Relaxed structures: P6222 NbGe2(0001) on Fm-3m Li2O(111)

3 cells of NbGe2(0001) on 7 of Li2O(111), with [01-10] along [2-31]; the film is strained by −0.5% and −0.5% in the plane and +0.5% along its normal. The learned potential PET-MAD placed the film on the substrate, for up to three pairs of terminations. DFT then relaxed up to 6 Å on each side of the interface, with the rest of the substrate held and the rest of the film rigid, and the same atoms of each slab alone.

The interface (36 Ge, 98 Li, 18 Nb and 49 O atoms), relaxed in r2SCAN+rVV10:
201
Lattice="-1.6139 8.3859 0 -6.4555 -5.5906 0 0 0 44.8" pbc="T T F"
Li -6.454 -3.729 6.795
Li -4.84 -0.934 6.795
Li -1.612 -0.934 6.795
Li -6.454 1.861 6.795
Li -3.226 1.861 6.795
Li -4.84 4.656 6.795
Li -1.612 4.656 6.795
O -4.839 -2.797 7.422
O -6.453 -0.001 7.422
O -3.225 -0.001 7.422
O -8.067 2.794 7.422
O -4.839 2.794 7.422
O -1.611 2.794 7.422
O -3.225 5.589 7.422
Li -6.451 -1.863 8.081
Li -3.223 -1.863 8.081
Li -4.837 0.932 8.081
Li -1.61 0.932 8.081
Li -6.451 3.727 8.081
Li -3.223 3.727 8.081
Li -1.61 6.522 8.081
Li -4.841 -2.798 9.393
Li -6.455 -0.002 9.393
Li -3.227 -0.002 9.393
Li -4.841 2.793 9.393
Li -1.613 2.793 9.393
Li -3.227 5.588 9.393
Li -1.613 8.383 9.393
O -6.451 -1.864 10.05
O -3.223 -1.864 10.05
O -4.837 0.931 10.05
O -1.609 0.931 10.05
O -6.451 3.726 10.05
O -3.223 3.726 10.05
O -1.609 6.522 10.05
Li -6.454 -3.729 10.696
Li -4.84 -0.934 10.696
Li -1.613 -0.934 10.696
Li -6.454 1.862 10.696
Li -3.227 1.862 10.696
Li -4.84 4.657 10.696
Li -1.613 4.657 10.696
Li -6.455 -1.863 12.002
Li -3.228 -1.863 12.002
Li -4.842 0.932 12.002
Li -1.614 0.932 12.002
Li -6.455 3.727 12.002
Li -3.228 3.727 12.002
Li -1.614 6.522 12.002
O -6.455 -3.727 12.661
O -4.842 -0.932 12.661
O -1.614 -0.932 12.661
O -6.455 1.863 12.661
O -3.228 1.863 12.661
O -4.842 4.659 12.661
O -1.614 4.659 12.661
Li -4.842 -2.795 13.319
Li -6.455 0 13.319
Li -3.228 0 13.319
Li 0 0 13.319
Li -4.842 2.795 13.319
Li -1.614 2.795 13.319
Li -3.228 5.591 13.319
Li -6.455 -3.727 14.637
Li -4.842 -0.932 14.637
Li -1.614 -0.932 14.637
Li -6.455 1.863 14.637
Li -3.228 1.863 14.637
Li -4.842 4.659 14.637
Li -1.614 4.659 14.637
O -4.842 -2.795 15.296
O -6.455 0 15.296
O -3.228 0 15.296
O 0 0 15.296
O -4.842 2.795 15.296
O -1.614 2.795 15.296
O -3.228 5.591 15.296
Li -6.455 -1.863 15.955
Li -3.228 -1.863 15.955
Li -4.842 0.932 15.955
Li -1.614 0.932 15.955
Li -6.455 3.727 15.955
Li -3.228 3.727 15.955
Li -1.614 6.522 15.955
Li -4.842 -2.795 17.273
Li -6.455 0 17.273
Li -3.228 0 17.273
Li 0 0 17.273
Li -4.842 2.795 17.273
Li -1.614 2.795 17.273
Li -3.228 5.591 17.273
O -6.455 -1.863 17.931
O -3.228 -1.863 17.931
O -4.842 0.932 17.931
O -1.614 0.932 17.931
O -6.455 3.727 17.931
O -3.228 3.727 17.931
O -1.614 6.522 17.931
Li -6.455 -3.727 18.59
Li -4.842 -0.932 18.59
Li -1.614 -0.932 18.59
Li -6.455 1.863 18.59
Li -3.228 1.863 18.59
Li -4.842 4.659 18.59
Li -1.614 4.659 18.59
Li -6.509 -1.851 19.902
Li -3.186 -1.836 19.901
Li -4.841 0.924 19.908
Li -1.614 0.936 19.907
Li -6.45 3.671 19.903
Li -3.226 3.722 19.916
Li -1.621 6.523 19.893
O -1.614 -0.925 20.53
O -6.45 1.844 20.525
O -3.229 1.855 20.546
O -1.634 4.656 20.538
O -6.429 -3.712 20.578
O -4.845 -0.962 20.582
O -4.863 4.664 20.593
Li -4.84 -2.802 20.974
Li -6.499 -0.014 21.211
Li -3.207 0.015 21.23
Li -4.83 2.761 21.231
Li -1.631 2.781 21.249
Li -3.224 5.611 21.232
Li -1.612 8.377 21.215
Li -1.632 -0.919 22.533
Li -6.439 1.849 22.495
Li -1.638 4.63 22.541
Li -6.554 -3.795 22.644
Li -4.853 -0.752 22.559
Li -3.24 1.846 22.614
Li -4.691 4.54 22.615
O -6.479 -0.021 23.142
O -8.063 2.771 23.103
O -3.24 -0.029 23.178
O -4.858 2.76 23.175
O -1.614 2.786 23.174
O -3.239 5.605 23.174
Li -1.599 6.555 23.79
Li -4.923 0.932 24.015
Li -1.622 0.883 23.999
Li -3.157 3.699 24.048
Li -6.496 3.408 24.116
Li -3.033 -1.774 24.153
Li -6.685 -1.72 24.164
O -4.981 -2.967 24.442
Nb -5.036 -3.017 26.34
Ge -5.613 -0.268 26.641
Ge -0.719 0.546 26.614
Ge -6.197 2.447 26.623
Ge -1.472 3.473 26.583
Ge -3.961 4.336 26.625
Ge -2.947 -1.073 26.708
Nb -3.488 1.588 26.905
Nb -1.877 6.211 26.91
Ge -6.449 -2.642 28.858
Ge -5.365 4.853 28.885
Ge -6.916 0.17 28.98
Ge -2.061 1.136 28.966
Ge -4.887 2.038 28.982
Nb -7.525 2.955 29.039
Nb -2.677 3.903 29.029
Ge -3.279 6.67 28.984
Nb -4.28 -0.749 29.057
Ge -6.207 -3.985 31.236
Ge -3.988 -2.192 31.246
Ge -2.369 2.48 31.246
Nb -6.705 -1.234 31.261
Nb -1.87 -0.29 31.26
Ge -4.592 0.663 31.26
Ge -7.216 1.55 31.255
Nb -5.1 3.442 31.263
Ge -2.981 5.317 31.251
Nb -5.098 -3.088 33.522
Ge -2.936 -1.252 33.521
Ge -5.644 -0.266 33.521
Ge -0.803 0.666 33.521
Nb -3.484 1.57 33.522
Ge -6.163 2.475 33.521
Ge -1.322 3.407 33.521
Ge -4.03 4.393 33.521
Nb -1.87 6.229 33.522
Nb -4.289 -0.756 35.737
Nb -7.517 2.971 35.737
Nb -2.675 3.903 35.737
Ge -6.452 -2.663 35.794
Ge -6.966 0.222 35.797
Ge -2.124 1.154 35.797
Ge -4.838 1.995 35.794
Ge -5.352 4.881 35.797
Ge -3.224 6.654 35.794
Nb -6.709 -1.223 37.905
Nb -1.867 -0.291 37.905
Nb -5.095 3.436 37.905
Ge -6.138 -4.04 38.133
Ge -4.05 -2.116 38.132
Ge -4.524 0.619 38.133
Ge -7.278 1.612 38.132
Ge -2.436 2.543 38.132
Ge -2.91 5.277 38.133

The strained slab of P6222 NbGe2(0001) alone (36 Ge and 18 Nb atoms), relaxed in r2SCAN+rVV10:
54
Lattice="-1.6139 8.3859 0 -6.4555 -5.5906 0 0 0 25.6" pbc="T T F"
Ge -3.031 -1.136 6.981
Ge -5.578 -0.459 6.982
Ge -0.737 0.473 6.982
Ge -6.259 2.591 6.981
Ge -1.417 3.523 6.981
Ge -3.965 4.2 6.982
Nb -5.112 -3.127 7.248
Nb -3.498 1.532 7.248
Nb -1.884 6.191 7.248
Ge -6.514 -2.68 9.359
Nb -4.304 -0.796 9.45
Ge -6.936 0.156 9.359
Ge -2.095 1.088 9.359
Ge -4.9 1.978 9.359
Nb -7.532 2.931 9.45
Nb -2.69 3.863 9.45
Ge -5.322 4.815 9.359
Ge -3.286 6.637 9.359
Ge -6.211 -4.031 11.654
Ge -4.012 -2.221 11.654
Nb -6.726 -1.262 11.672
Nb -1.884 -0.33 11.672
Ge -4.598 0.628 11.654
Ge -7.239 1.506 11.654
Ge -2.398 2.438 11.654
Nb -5.112 3.397 11.672
Ge -2.984 5.287 11.654
Nb -5.112 -3.126 13.93
Ge -2.95 -1.29 13.929
Ge -5.659 -0.304 13.928
Ge -0.817 0.628 13.928
Nb -3.498 1.533 13.93
Ge -6.178 2.437 13.929
Ge -1.336 3.369 13.929
Ge -4.045 4.355 13.928
Nb -1.884 6.191 13.93
Nb -4.304 -0.794 16.145
Nb -7.531 2.933 16.145
Nb -2.69 3.865 16.145
Ge -6.466 -2.701 16.202
Ge -6.98 0.184 16.205
Ge -2.138 1.116 16.205
Ge -4.852 1.957 16.202
Ge -5.366 4.843 16.205
Ge -3.238 6.616 16.202
Nb -6.723 -1.261 18.313
Nb -1.882 -0.329 18.313
Nb -5.11 3.398 18.313
Ge -6.153 -4.078 18.541
Ge -4.064 -2.153 18.54
Ge -4.539 0.581 18.541
Ge -7.292 1.574 18.54
Ge -2.451 2.505 18.54
Ge -2.925 5.24 18.541
